Relaxed point defects in TaZn2AgNa2O6 (C2/m)

Each is one defect in a periodic cell, named by the atoms that it adds and removes. Nearby atoms may have rearranged, and its site needn't be the most stable one. Unless it was free, the lattice is the bulk crystal's, which may come from another functional.

One interstitial Ta atom (Ag8Na16O48Ta9Zn16, charge +5), loosely relaxed in r2SCAN:
97
Lattice="-10.8109 0 0.0538 1.8344 9.2361 -5.5163 1.8344 -9.2361 -5.5163" pbc="T T T"
O 1.964 0.131 -10.218
O -1.094 -1.465 -9.868
Zn 0.795 -1.329 -9.884
O -3.587 0.029 -9.914
O -0.982 1.434 -9.861
Na 2.726 1.623 -8.422
Na -5.327 -3.089 -8.257
Na -2.711 -1.626 -8.278
Ag -5.323 0.024 -8.342
Na -2.703 1.675 -8.299
Na 0.031 3.111 -8.25
Na -0.038 -3.207 -8.18
Na -7.891 -1.689 -8.225
Na -5.356 3.079 -8.237
Ag -0.184 0.215 -8.132
O -7.181 0.018 -6.751
O 1.031 -1.345 -6.744
O -1.655 -6.117 -6.616
O -7.101 -6.038 -6.614
O 0.844 -4.677 -6.622
O -4.59 -4.629 -6.605
O -1.717 -3.171 -6.637
O -7.06 -3.107 -6.624
O 1.087 1.514 -6.616
O -7.05 3.113 -6.589
O -1.669 3.117 -6.59
O -4.61 4.644 -6.593
O -1.912 5.826 -6.632
O -7.086 6.063 -6.648
O -4.229 -1.475 -6.496
O -4.209 1.52 -6.507
O 0.788 4.753 -6.547
O -1.8 -0.025 -6.385
Zn -0.743 -1.647 -5.773
Zn -0.738 1.644 -5.693
Zn -3.541 -3.187 -5.571
Ta -8.725 0.027 -5.648
Zn -3.511 3.228 -5.613
Zn -8.86 6.049 -5.574
Zn -6.29 7.688 -5.561
Zn -1.065 -7.695 -5.496
Zn -6.308 -7.637 -5.519
Zn -3.594 -6.124 -5.475
Zn -8.908 -5.988 -5.467
Ta -0.836 -4.684 -5.516
Ta -6.248 -4.599 -5.501
Zn -8.927 -3.087 -5.52
Zn -6.212 -1.569 -5.5
Ta -3.576 0.03 -5.481
Zn -8.927 3.133 -5.502
Ta -6.239 4.614 -5.476
Zn -3.611 6.149 -5.471
Zn -6.211 1.617 -5.432
Ta -0.879 4.655 -5.425
O -8.41 7.736 -4.65
O -8.315 -7.709 -4.636
O -2.532 -4.613 -4.451
O 0.018 -3.095 -4.544
O -8.105 -1.442 -4.502
O -5.501 -6.07 -4.367
O -0.075 -6.076 -4.366
O -7.915 -4.554 -4.38
O -5.403 -3.097 -4.443
O -5.236 0.042 -4.428
O -8.085 1.442 -4.43
O -0.021 3.134 -4.432
O -5.399 3.163 -4.378
O -2.57 4.545 -4.356
O -7.939 4.593 -4.391
O -5.535 6.141 -4.395
O 0.155 0.047 -4.285
O -0.231 6.164 -4.274
O -2.567 1.291 -4.058
O -2.582 -1.291 -4.008
Ta -1.355 0.018 -3.177
Na -1.612 -3.234 -2.912
Na -4.755 -1.601 -2.881
Ag -4.489 -4.662 -2.824
Na -9.586 -1.746 -2.843
Na -9.664 1.778 -2.78
Ag -9.852 4.648 -2.774
Ag -4.496 4.635 -2.759
Ag -9.824 -4.677 -2.748
Na -7.135 -3.076 -2.72
Ag -7.164 0.054 -2.748
Na -4.51 1.709 -2.749
Na -7.141 3.072 -2.721
Na -1.786 3.09 -2.749
O -0.647 -1.289 -1.819
O -0.916 1.236 -1.691
Ag -2.733 -1.549 -1.262
O -9.096 0.035 -1.153
O -3.993 0.192 -1.185
O -6.294 -1.463 -1.1
O -6.325 1.574 -1.036
Ta 0.037 0.033 -0.243
Ta -5.56 0.048 -0.054

O in place of one Na atom (Ag8Na15O49Ta8Zn16, charge +1), loosely relaxed in r2SCAN:
96
Lattice="-10.8109 0 0.0538 1.8344 9.2361 -5.5163 1.8344 -9.2361 -5.5163" pbc="T T T"
Ta -1.66 -0.005 -10.944
O 1.888 -0.131 -10.149
O -6.096 1.393 -10.006
O -0.883 -1.472 -9.911
O -3.383 0.002 -9.928
O -6.348 -1.427 -9.837
O -0.86 1.44 -9.842
Ag 0.982 0.552 -8.401
Na 0.059 -2.881 -8.323
Na 2.75 -1.741 -8.276
Na -2.656 -1.519 -8.251
O 2.746 1.558 -8.279
Na -0.098 3.139 -8.349
Ag 2.747 3.596 -8.276
Na -5.372 -2.881 -8.178
Na -2.657 1.539 -8.25
Na -5.214 3.139 -8.153
Ag -6.297 0.559 -8.102
O -1.661 -6.091 -6.654
O 0.807 -4.589 -6.684
O -1.674 -3.066 -6.727
O 1.033 -1.427 -6.662
O -4.455 1.436 -6.661
O -1.734 3.197 -6.653
O -1.64 6.097 -6.652
O -7.053 -6.134 -6.584
O -4.64 -4.576 -6.588
O -4.431 -1.472 -6.59
O -1.929 0.001 -6.574
O 0.845 4.543 -6.608
O -7.134 -3.165 -6.549
O 0.782 1.392 -6.492
O -7.044 3.228 -6.473
O -4.577 4.659 -6.461
O -7.088 6.077 -6.544
O -7.205 -0.13 -6.35
Zn -0.827 -7.679 -5.643
Ta -0.873 -4.49 -5.632
Ta -3.651 -0.006 -5.556
Zn -0.879 7.656 -5.623
Zn -8.955 -6.181 -5.472
Zn -3.534 -6.13 -5.515
Ta -6.284 -4.651 -5.502
Zn -3.633 -3.059 -5.451
Zn -0.933 -1.477 -5.528
Zn -1.004 1.531 -5.54
Zn -3.615 3.104 -5.47
Zn 1.806 3.056 -5.51
Ta -0.864 4.585 -5.48
Zn 1.832 6.088 -5.545
Zn -3.516 6.175 -5.532
Zn -6.214 7.76 -5.455
Zn -6.146 -7.705 -5.445
Zn -8.981 -3.148 -5.436
Zn -6.268 -1.58 -5.363
Ta 1.754 -0.103 -5.405
Ta -6.276 4.746 -5.353
Zn -6.32 1.556 -5.337
O -0.103 -6.007 -4.511
O -2.572 -4.574 -4.523
O -7.993 -4.692 -4.374
O -0.061 -3.159 -4.439
O -2.772 -1.467 -4.39
O -8.219 1.492 -4.391
O -2.784 1.528 -4.429
O -0.096 3.102 -4.399
O -2.507 4.66 -4.395
O -0.014 6.07 -4.435
O -5.413 -6.039 -4.33
O -5.509 -3.138 -4.331
O -8.211 -1.535 -4.285
O 0.174 -0.117 -4.298
O -5.233 0.031 -4.328
O -5.487 3.144 -4.329
O -7.954 4.647 -4.299
O -5.473 6.168 -4.258
Na -1.749 -3.047 -2.79
Na 0.914 -1.82 -2.761
Ag -1.804 0.022 -2.778
Na 0.914 1.58 -2.76
Na -1.785 3.032 -2.771
Ag 0.915 4.575 -2.76
Ag -4.491 -4.558 -2.733
Na -7.234 -3.047 -2.676
Na -4.491 -1.57 -2.733
Ag -7.179 0.022 -2.688
Na -4.49 1.598 -2.733
Na -7.194 3.032 -2.694
Ag -4.491 4.602 -2.734
O -0.769 -1.536 -1.182
O -9.158 -0.118 -1.168
O -6.211 -1.468 -1.077
O -3.749 0.03 -1.14
O -0.764 1.491 -1.076
O -6.199 1.528 -1.039
Ta -10.739 -0.102 -0.059

O in place of one Na atom (Ag8Na15O49Ta8Zn16, charge -1), loosely relaxed in r2SCAN:
96
Lattice="-10.8109 0 0.0538 1.8344 9.2361 -5.5163 1.8344 -9.2361 -5.5163" pbc="T T T"
O 1.97 -0.044 -10.096
O -6.25 1.474 -9.973
O -6.324 -1.453 -9.899
O -0.951 -1.488 -9.928
O -3.419 0.007 -9.927
O -0.939 1.481 -9.903
Ag 2.723 -4.545 -8.261
Na 0.056 -3.025 -8.286
Na -2.699 -1.591 -8.272
Na 2.704 -1.475 -8.321
Ag -0.124 -0.137 -8.266
Na -2.687 1.597 -8.255
Na 0.121 2.939 -8.294
Ag -2.629 4.59 -8.26
Ag -2.639 -4.617 -8.247
Na -5.37 -2.95 -8.225
Ag -5.626 0.123 -8.176
Na -5.427 2.987 -8.247
Ag 2.722 4.276 -8.249
O 1.669 1.03 -7.374
O -7.016 -6.115 -6.642
O -1.69 -6.107 -6.615
O -4.575 -4.606 -6.57
O 0.8 -4.609 -6.633
O -7.064 -3.177 -6.596
O -1.671 -3.115 -6.639
O -4.345 -1.47 -6.612
O 1.051 -1.523 -6.615
O -1.879 0.022 -6.577
O -4.36 1.484 -6.578
O -1.67 3.169 -6.608
O -4.567 4.642 -6.559
O 0.836 4.669 -6.569
O -7.064 6.078 -6.599
O -1.663 6.118 -6.624
O -7.031 3.18 -6.494
O -7.093 -0.148 -6.377
O 0.864 1.8 -6.374
Zn -0.855 7.7 -5.559
Zn -6.266 -7.733 -5.504
Zn 1.79 -6.159 -5.465
Zn -3.553 -6.142 -5.497
Ta -6.28 -4.67 -5.528
Ta -0.866 -4.585 -5.531
Zn -8.975 -3.095 -5.463
Zn -3.574 -3.102 -5.469
Zn -0.834 -1.52 -5.492
Ta -8.92 0.012 -5.531
Ta -3.591 -0.034 -5.503
Zn -6.247 1.541 -5.487
Zn -3.566 3.097 -5.455
Ta -0.844 4.61 -5.502
Ta -6.226 4.677 -5.458
Zn -3.527 6.149 -5.521
Zn -8.953 6.192 -5.482
Zn -6.293 7.737 -5.49
Zn -0.885 -7.712 -5.439
Zn -6.247 -1.603 -5.372
Zn -0.97 1.514 -5.372
Zn -8.868 3.217 -5.339
O -0.068 -6.088 -4.475
O 0.203 -0.003 -4.469
O -5.464 -6.088 -4.361
O -7.96 -4.634 -4.418
O -2.54 -4.613 -4.419
O -0.051 -3.173 -4.379
O -5.455 -3.144 -4.364
O -8.205 -1.473 -4.36
O -2.711 -1.489 -4.395
O -8.126 1.486 -4.393
O -2.732 1.493 -4.361
O -5.421 3.149 -4.352
O -0.065 3.172 -4.351
O -2.533 4.64 -4.409
O -0.065 6.126 -4.402
O -5.146 -0.005 -4.311
O -7.909 4.674 -4.32
O -5.451 6.143 -4.341
Na 0.929 -1.655 -2.792
Ag -7.182 -0.018 -2.752
Na -7.211 -3.053 -2.736
Na -1.741 -3.041 -2.745
Na -4.459 -1.621 -2.721
Ag -1.796 -0.015 -2.728
Na -9.855 1.595 -2.737
Na -4.457 1.6 -2.724
Na -7.135 3.022 -2.729
Na -1.781 3.023 -2.715
O -0.75 -1.489 -1.188
O -0.752 1.515 -1.169
O -6.215 -1.483 -1.103
O -9.116 -0.036 -1.116
O -3.751 0.006 -1.091
O -6.219 1.487 -1.098
Ta -0.001 0.033 -0.055
Ta -5.416 -0.001 -0.002

O in place of one Na atom (Ag8Na15O49Ta8Zn16, charge -3), loosely relaxed in r2SCAN:
96
Lattice="-10.8109 0 0.0538 1.8344 9.2361 -5.5163 1.8344 -9.2361 -5.5163" pbc="T T T"
Ta -1.731 0.015 -10.948
Ta -7.162 0.07 -10.622
O 1.636 -0.011 -10.287
O -0.971 -1.431 -9.879
O -3.397 0.039 -9.859
O -0.968 1.522 -9.909
O -7.279 0.192 -8.742
Ag -2.682 -4.565 -8.261
Na -5.35 -2.949 -8.297
Ag -5.158 0.073 -8.321
Ag 0.5 0.223 -8.34
Ag 2.688 2.154 -8.296
Na -5.409 3.066 -8.333
Na 0.008 -2.897 -8.235
Na -2.61 -1.537 -8.215
Na -2.593 1.64 -8.221
Na 0.017 3.137 -8.229
Na -8.087 -1.674 -8.106
O -7.005 -5.916 -6.762
O -7.09 5.999 -6.71
O -1.754 -6.036 -6.623
O -4.563 -4.504 -6.611
O 0.776 -4.548 -6.598
O -1.695 -3.07 -6.623
O -7.046 -3.019 -6.596
O -4.328 -1.399 -6.601
O -1.849 0.045 -6.559
O -4.322 1.5 -6.586
O -1.707 3.192 -6.598
O -4.608 4.623 -6.624
O -1.729 6.112 -6.611
O 1.032 -1.41 -6.537
O -7.058 3.106 -6.521
O 0.771 4.623 -6.515
O 0.952 1.492 -6.448
O -7.235 0.019 -6.099
Zn -0.913 -7.632 -5.679
Zn 1.852 6.151 -5.708
Zn -0.878 7.681 -5.708
Zn -6.26 -7.707 -5.643
Zn 1.796 -6.042 -5.601
Ta -6.312 4.674 -5.555
Zn -6.328 7.738 -5.561
Zn -3.582 -6.096 -5.529
Ta -6.276 -4.579 -5.546
Zn -3.563 -3.047 -5.504
Zn -6.137 -1.507 -5.537
Zn -0.827 -1.463 -5.506
Zn -0.865 1.544 -5.454
Zn -6.14 1.566 -5.525
Zn -8.957 3.105 -5.452
Zn -3.589 3.14 -5.498
Zn -3.615 6.186 -5.506
Ta -0.869 -4.515 -5.427
Zn -8.998 -3.036 -5.384
Ta -3.503 0.037 -5.412
Ta -0.891 4.63 -5.4
Ta -8.967 0.027 -5.219
O -7.952 -7.453 -4.682
O -7.935 -4.536 -4.468
O -8.124 7.548 -4.524
O -5.435 -5.972 -4.412
O -0.167 -5.994 -4.412
O -2.584 -4.554 -4.396
O -0.111 -3.097 -4.353
O -5.461 -3.044 -4.394
O -2.738 -1.466 -4.356
O -5.426 3.133 -4.395
O -7.926 4.602 -4.399
O -2.625 4.668 -4.402
O -5.467 6.1 -4.405
O -5.135 0.038 -4.315
O 0.081 0.002 -4.293
O -2.732 1.529 -4.341
O -0.191 3.156 -4.311
O -0.185 6.097 -4.312
O -8.353 1.57 -4.156
O -8.353 -1.497 -4.141
Na -7.269 -3.033 -2.774
Na -7.159 3.065 -2.782
Ag -9.845 4.703 -2.781
Ag -4.531 -4.58 -2.733
Na -1.78 -3.011 -2.717
Na -4.543 -1.594 -2.741
Ag -7.144 0.016 -2.741
Na -4.54 1.657 -2.735
Na -1.853 3.077 -2.694
Na 0.826 -1.631 -2.638
Ag -1.777 0.033 -2.636
Na 0.826 1.59 -2.603
O -3.945 0.034 -1.216
O -6.315 -1.464 -1.055
O -0.853 -1.479 -1.085
O -6.31 1.54 -1.071
O -9.199 -0.022 -0.977
O -0.861 1.548 -1.032

O in place of one Ag atom (Ag7Na16O49Ta8Zn16, charge -1), loosely relaxed in r2SCAN:
96
Lattice="-10.8109 0 0.0538 1.8344 9.2361 -5.5163 1.8344 -9.2361 -5.5163" pbc="T T T"
Ta -1.752 -0.009 -10.971
O 2.018 -0.081 -9.956
O -6.308 -1.516 -9.885
O -0.945 -1.472 -9.857
O -3.448 -0.021 -9.913
O -6.331 1.456 -9.89
O -1.001 1.465 -9.86
Ag 0.128 0.067 -8.304
Ag -2.631 -4.61 -8.205
Na -5.332 -3.046 -8.24
Na 0.023 -3.034 -8.18
Na -8.04 -1.613 -8.25
Na -2.667 -1.603 -8.248
Ag -5.379 -0.007 -8.229
Na -2.669 1.618 -8.229
Na -8.051 1.699 -8.228
Na -5.412 3.038 -8.246
Na 0.101 3.079 -8.199
Ag -2.639 4.619 -8.219
O 1.044 -1.461 -6.667
O -7.059 -6.112 -6.596
O -1.677 -6.049 -6.553
O -4.578 -4.635 -6.569
O -7.052 -3.135 -6.602
O -4.366 -1.497 -6.589
O -7.301 0.013 -6.583
O -1.923 0.033 -6.608
O -4.396 1.468 -6.6
O 1.03 1.506 -6.628
O -7.073 3.134 -6.597
O -1.695 3.152 -6.563
O -4.586 4.603 -6.59
O -7.046 6.092 -6.577
O 0.826 -4.657 -6.508
O -1.642 -3.141 -6.512
O 0.79 4.595 -6.466
O -1.697 6.084 -6.539
Zn -0.865 -7.766 -5.557
Zn -8.836 -3.109 -5.569
Zn -0.909 -1.44 -5.647
Zn -6.274 -7.732 -5.508
Zn -3.52 -6.147 -5.501
Zn -3.513 -3.107 -5.511
Zn -6.239 -1.541 -5.505
Ta -8.959 -0.005 -5.472
Ta -3.588 0.013 -5.468
Zn -6.273 1.548 -5.47
Zn -0.863 1.55 -5.508
Zn -8.929 3.095 -5.523
Zn -3.582 3.099 -5.459
Ta -6.289 4.602 -5.542
Zn -8.915 6.103 -5.549
Zn -3.582 6.128 -5.459
Zn -0.881 7.669 -5.467
Ta -8.969 9.201 -5.481
Zn -8.969 -6.164 -5.411
Ta -6.232 -4.658 -5.437
Ta -0.866 4.603 -5.38
Zn -6.264 7.668 -5.449
Ta -0.788 -4.675 -5.319
O 0.163 -2.887 -4.561
O 0.145 -0.002 -4.476
O -0.101 -6.328 -4.445
O -5.466 -6.122 -4.351
O -7.911 -4.633 -4.408
O -2.566 -4.613 -4.378
O -5.457 -3.152 -4.36
O -8.132 -1.453 -4.372
O -2.779 -1.459 -4.361
O -5.273 -0.003 -4.398
O -8.175 1.495 -4.367
O -2.786 1.468 -4.358
O -5.441 3.131 -4.368
O -7.928 4.609 -4.378
O -5.423 6.063 -4.353
O -0.132 3.104 -4.299
O -2.578 4.605 -4.34
O -0.121 6.089 -4.291
O -0.007 -3.989 -3.559
Ag -1.718 -0.053 -2.777
Na -7.243 -3.07 -2.74
Na -9.849 -1.727 -2.676
Na -4.501 -1.608 -2.714
Ag -7.199 -0.018 -2.705
Na -9.887 1.584 -2.719
Na -4.494 1.604 -2.722
Na -7.163 3.022 -2.73
Na -1.806 3.002 -2.665
Ag -9.827 4.588 -2.719
Na -1.839 -3.054 -2.619
O -0.781 1.416 -1.151
O -6.202 -1.483 -1.076
O -0.789 -1.539 -1.113
O -9.123 -0.034 -1.061
O -6.211 1.475 -1.081
O -3.721 0.005 -1.036

O in place of one Ag atom (Ag7Na16O49Ta8Zn16, charge -3), loosely relaxed in r2SCAN:
96
Lattice="-10.8109 0 0.0538 1.8344 9.2361 -5.5163 1.8344 -9.2361 -5.5163" pbc="T T T"
Ta -1.75 -0.021 -10.877
O 2.05 -0.108 -10.037
O -6.284 1.44 -9.968
O -6.289 -1.551 -9.908
O -3.463 0.002 -9.861
O -1.029 -1.482 -9.796
O -1.035 1.451 -9.781
Ag 0.284 0.123 -8.429
Na 2.637 2.307 -8.42
Na -8.039 -1.585 -8.266
Ag -2.618 -4.622 -8.15
Na -5.343 -3.021 -8.243
Na -2.703 -1.6 -8.193
Ag -5.464 0.035 -8.227
Na -2.717 1.575 -8.184
Na -5.368 3.045 -8.248
Ag -2.579 4.622 -8.223
Na -0.039 -3.016 -8.108
Na -0.136 3.008 -8.085
O 1.056 -1.312 -6.777
O -7.092 -6.118 -6.608
O -4.683 -4.6 -6.629
O -7.109 -3.126 -6.58
O -1.724 -3.134 -6.555
O -4.412 -1.479 -6.565
O -7.248 0.032 -6.573
O -4.399 1.445 -6.583
O 1.064 1.594 -6.642
O -7.013 3.162 -6.591
O -4.54 4.616 -6.583
O -7.017 6.057 -6.613
O -1.77 -6.102 -6.521
O 0.838 -4.513 -6.545
O -1.911 -0.005 -6.498
O -1.722 3.139 -6.475
O -1.686 6.056 -6.521
O 0.8 4.602 -6.217
Zn -0.84 -7.811 -5.796
Zn -0.823 -1.524 -5.709
Zn -8.843 -6.049 -5.618
Zn -3.477 -3.104 -5.584
Ta 1.853 0.052 -5.595
Zn -8.837 3.117 -5.552
Zn -8.818 6.109 -5.569
Zn -0.76 7.635 -5.595
Zn -6.237 -7.708 -5.529
Zn -3.537 -6.134 -5.531
Zn 1.827 -3.081 -5.512
Zn -6.27 -1.512 -5.497
Zn -6.248 1.555 -5.481
Ta -6.23 4.622 -5.505
Zn -6.243 7.684 -5.474
Ta -6.239 -4.57 -5.417
Ta -3.594 -0.007 -5.39
Zn -0.884 1.551 -5.441
Zn -3.569 3.092 -5.436
Zn -3.551 6.145 -5.44
Ta -0.882 4.614 -5.232
Ta -0.72 -4.695 -5.091
O 0.228 -6.481 -4.988
O 0.01 -2.855 -4.57
O -2.703 -4.599 -4.457
O 0.221 0.09 -4.486
O -5.466 -6.088 -4.365
O -7.911 -4.626 -4.364
O -8.167 -1.438 -4.418
O -5.305 0.018 -4.35
O -8.127 1.542 -4.39
O -5.42 3.143 -4.353
O -5.429 6.096 -4.356
O -5.511 -3.117 -4.326
O -2.92 -1.476 -4.281
O -2.849 1.482 -4.311
O -7.865 4.615 -4.345
O -2.644 4.625 -4.292
O -0.243 3.09 -4.166
O -0.255 6.139 -4.183
O -0.403 -4.935 -3.293
Ag -1.664 -0.252 -2.905
Na -9.873 -1.753 -2.751
Na -9.847 1.573 -2.765
Na -7.246 -3.064 -2.726
Na -4.523 -1.633 -2.658
Ag -7.207 -0.023 -2.719
Na -4.537 1.598 -2.688
Na -7.17 3.035 -2.719
Ag -9.824 4.648 -2.734
Na -1.667 -3.208 -2.62
Na -1.853 3.037 -2.546
O -0.74 1.143 -1.399
O -0.756 -1.653 -1.108
O -9.057 -0.089 -1.078
O -6.22 -1.472 -1.047
O -3.754 -0.048 -1.004
O -6.229 1.464 -1.042
Ta -10.765 -0.006 0.009

O in place of one Zn atom (Ag8Na16O49Ta8Zn15, charge -2), loosely relaxed in r2SCAN:
96
Lattice="-10.8109 0 0.0538 1.8344 9.2361 -5.5163 1.8344 -9.2361 -5.5163" pbc="T T T"
O -6.356 -1.504 -9.926
O -0.922 -1.472 -9.914
O -3.391 0.007 -9.935
O 1.972 0.055 -9.949
O -0.93 1.471 -9.893
O -6.06 1.161 -9.535
Na -5.39 -3.095 -8.26
Na -2.637 -1.598 -8.262
Na 2.76 -1.596 -8.305
Ag 0.063 0.042 -8.273
Na -8.029 1.639 -8.272
Na -2.655 1.614 -8.273
Na -5.33 2.994 -8.27
Ag -2.657 -4.584 -8.223
Na -0.014 -2.967 -8.242
Ag -5.282 -0.22 -8.154
Na -0.008 3.054 -8.19
Ag 2.575 -4.722 -8.081
O -6.837 -6.07 -6.704
O -7.066 6.083 -6.664
O -1.659 -6.096 -6.596
O -4.547 -4.569 -6.589
O 0.694 -4.453 -6.63
O -7.076 -3.102 -6.618
O -1.754 -3.104 -6.574
O -4.359 -1.438 -6.612
O 1.028 -1.438 -6.648
O -1.891 0.023 -6.591
O -4.338 1.536 -6.597
O 1.044 1.53 -6.615
O -7.05 3.139 -6.61
O -1.676 3.151 -6.558
O -4.571 4.654 -6.584
O -1.678 6.09 -6.598
O -7.297 0.019 -6.53
O 0.808 4.653 -6.542
O 1.781 -7.177 -5.646
Ta 1.828 -9.071 -5.525
Zn -0.87 -7.666 -5.477
Zn -3.571 -6.085 -5.488
Ta -6.313 -4.645 -5.525
Zn -3.569 -3.112 -5.486
Zn -0.875 -1.549 -5.545
Ta -3.577 0.04 -5.512
Ta 1.827 0.016 -5.525
Zn -6.283 1.553 -5.472
Zn -0.87 1.556 -5.48
Zn -3.562 3.132 -5.481
Ta -6.279 4.652 -5.534
Zn -3.576 6.183 -5.489
Zn 1.839 6.193 -5.543
Zn -0.845 7.75 -5.522
Zn -6.345 -7.666 -5.427
Ta -0.818 -4.646 -5.447
Zn -8.974 -3.126 -5.45
Zn -6.29 -1.545 -5.433
Zn -8.982 3.127 -5.438
Ta -0.862 4.665 -5.435
Zn -6.332 7.752 -5.445
O -5.447 -6.084 -4.366
O -2.593 -4.583 -4.39
O -5.396 -3.089 -4.415
O -0.084 -3.082 -4.362
O -8.194 -1.462 -4.35
O -2.79 -1.445 -4.386
O -5.257 0.036 -4.413
O 0.145 0.033 -4.446
O -5.438 3.169 -4.394
O -7.938 4.63 -4.419
O -2.568 4.63 -4.378
O -5.484 6.127 -4.398
O -7.82 -4.483 -4.336
O -8.168 1.505 -4.345
O -2.75 1.473 -4.346
O -0.061 3.166 -4.348
O -0.108 6.114 -4.322
O -0.271 -6.042 -4.241
Ag -9.705 -4.706 -2.879
Na -4.516 -1.608 -2.751
Ag -1.879 -0.229 -2.824
Na -7.111 3.048 -2.765
Ag -4.495 -4.596 -2.745
Na -1.766 -3.105 -2.724
Na -7.137 -2.97 -2.732
Na 0.901 -1.594 -2.744
Ag -7.231 0.051 -2.696
Na -4.457 1.617 -2.724
Na -1.802 3.004 -2.696
Na -9.907 1.643 -2.643
O -1.09 1.14 -1.502
O -6.225 -1.463 -1.109
O -0.838 -1.479 -1.103
O -9.127 0.021 -1.054
O -3.749 -0.017 -1.09
O -6.157 1.506 -1.106
Ta -5.417 0.031 -0.009

O in place of one Zn atom (Ag8Na16O49Ta8Zn15, charge -4), loosely relaxed in r2SCAN:
96
Lattice="-10.8109 0 0.0538 1.8344 9.2361 -5.5163 1.8344 -9.2361 -5.5163" pbc="T T T"
O -0.955 -1.432 -9.886
O -3.367 0.021 -9.881
O 1.98 0.024 -9.948
O -0.936 1.516 -9.929
O -6.465 -1.675 -9.755
O -6.308 1.132 -9.548
Ag 2.661 -4.399 -8.393
Na 2.707 -1.499 -8.298
Ag 0.129 0.057 -8.318
Na 2.711 1.548 -8.304
Na -2.614 1.636 -8.275
Na -5.402 2.942 -8.261
Ag -2.707 -4.589 -8.225
Na -5.469 -3.159 -8.166
Na -0.071 -2.96 -8.231
Na -2.598 -1.558 -8.234
Na 0.013 3.075 -8.222
Ag -5.484 -0.238 -8.043
O -6.933 -5.42 -6.935
O -7.18 5.693 -6.795
O -4.25 -1.428 -6.655
O -4.289 1.544 -6.662
O -1.715 3.228 -6.654
O -1.682 -6.047 -6.608
O 0.705 -4.466 -6.637
O -1.737 -3.098 -6.589
O 1.01 -1.459 -6.592
O -1.85 0.06 -6.626
O 0.973 1.546 -6.598
O -7.036 2.99 -6.559
O -4.581 4.635 -6.572
O -1.684 6.135 -6.596
O -4.472 -4.55 -6.471
O -7.031 -2.849 -6.457
O -7.401 0.074 -6.515
O 0.804 4.662 -6.477
Zn -8.909 -3.149 -5.613
Ta -3.561 0.072 -5.577
Zn -0.89 1.578 -5.558
Zn -8.924 3.127 -5.555
Zn -8.849 6.249 -5.635
Zn -0.809 -7.721 -5.472
Zn -3.503 -6.092 -5.497
Ta -0.799 -4.636 -5.453
Ta -6.288 -4.537 -5.456
Zn -0.884 -1.532 -5.529
Ta 1.809 0.012 -5.451
Zn -3.568 3.128 -5.49
Ta -6.288 4.587 -5.516
Zn -3.563 6.193 -5.526
Zn -0.757 7.793 -5.509
Zn -3.518 -3.06 -5.446
Zn -6.326 1.515 -5.393
Ta -0.901 4.682 -5.441
Zn -6.325 -1.46 -5.262
Zn -6.222 -7.7 -5.2
Zn -6.403 7.747 -4.941
O -5.263 0.044 -4.463
O -5.537 -6.083 -4.382
O -0.131 -3.093 -4.377
O -2.759 -1.388 -4.402
O 0.096 0.034 -4.442
O -2.784 1.514 -4.401
O -5.435 3.105 -4.365
O -0.238 3.144 -4.395
O -7.887 4.546 -4.384
O -2.64 4.656 -4.4
O -5.495 6.101 -4.409
O -0.213 -6.088 -4.304
O -2.542 -4.576 -4.348
O -7.828 -4.408 -4.304
O -5.349 -3.019 -4.333
O -8.244 1.535 -4.314
O -0.262 6.12 -4.275
O -8.201 -1.367 -4.25
Ag -9.731 -4.835 -2.968
Na 0.797 -1.751 -2.853
Na 0.707 1.82 -2.929
Ag -4.54 -4.561 -2.753
Na -4.454 -1.543 -2.762
Ag -1.77 -0.083 -2.793
Na -4.475 1.599 -2.751
Na -1.801 -3.047 -2.706
Na -7.18 2.987 -2.707
Na -7.214 -2.889 -2.637
Na -1.798 3.033 -2.644
Ag -7.695 0.124 -2.361
O -6.111 -1.458 -1.154
O -1.059 1.305 -1.185
O -0.9 -1.53 -1.088
O -3.75 0.02 -1.115
O -6.167 1.507 -1.11
O -9.194 -0.947 -0.97
O -9.391 1.424 -0.958
Ta -5.388 -0.007 -0.075
Ta -10.613 0.171 -0.106
